Relaxed point defects in CaTaN2 (Fd-3m)

Each is one defect in a periodic cell, named by the atoms that it adds and removes. Nearby atoms may have rearranged, and its site needn't be the most stable one. Unless it was free, the lattice is the bulk crystal's, which may come from another functional.

One interstitial He atom (Ca16HeN32Ta16, net moment 1.2 μB), relaxed in r2SCAN with the lattice free:
65
Lattice="-0.0001 0.0001 -9.1715 9.1715 -0.0001 0.0001 0.0001 -9.1715 0.0001" pbc="T T T"
Ca 9.166 -9.17 -9.162
Ca 2.294 -6.891 -9.162
Ta 6.871 -6.89 -9.163
Ca 4.591 -4.594 -9.162
Ta 9.162 -4.599 -9.169
Ta 2.298 -2.291 -9.169
Ca 6.869 -2.295 -9.162
Ta 4.59 0.001 -9.163
N 6.763 -9.064 -9.056
N 4.697 -6.997 -9.056
N 2.176 -4.477 -9.046
N 0.112 -2.413 -9.047
N 4.697 -9.064 -6.989
N 6.763 -6.997 -6.989
N 0.112 -4.476 -6.999
N 2.176 -2.412 -6.999
Ca 2.294 -9.169 -6.884
Ta 6.87 -9.17 -6.883
Ta 4.59 -6.89 -6.882
Ca 9.166 -6.891 -6.883
Ta 2.299 -4.599 -6.876
Ca 6.869 -4.594 -6.884
Ca 4.591 -2.295 -6.883
Ta 9.161 -2.29 -6.876
N 2.404 -6.768 -6.76
N 4.467 -4.705 -6.76
N 6.992 -2.184 -6.76
N 9.056 -0.121 -6.76
N 4.468 -6.768 -4.697
N 2.427 -4.727 -4.719
N 9.033 -2.162 -4.72
N 6.992 -0.121 -4.697
Ca 4.591 -9.17 -4.586
Ta 2.298 -6.884 -4.591
Ca 6.869 -6.891 -4.586
Ta 4.584 -4.599 -4.591
Ca 9.132 -4.628 -4.62
Ca 2.327 -2.261 -4.621
Ta 6.876 -2.29 -4.591
Ta 9.161 -0.005 -4.591
N 2.176 -9.054 -4.469
N 0.112 -7.006 -4.469
N 6.754 -4.476 -4.469
N 4.706 -2.413 -4.469
He 1.144 -3.445 -3.437
N 0.112 -9.054 -2.405
N 2.176 -7.007 -2.405
N 4.707 -4.477 -2.405
N 6.754 -2.412 -2.405
Ca 6.869 -9.169 -2.287
Ca 4.591 -6.891 -2.287
Ta 9.162 -6.884 -2.283
Ca 2.328 -4.628 -2.253
Ta 6.877 -4.599 -2.282
Ta 4.584 -2.291 -2.283
Ca 9.132 -2.261 -2.254
Ta 2.299 -0.006 -2.283
N 6.993 -6.768 -2.177
N 9.033 -4.727 -2.154
N 2.427 -2.162 -2.154
N 4.467 -0.121 -2.177
N 9.056 -6.768 -0.113
N 6.993 -4.705 -0.114
N 4.468 -2.184 -0.113
N 2.404 -0.121 -0.114
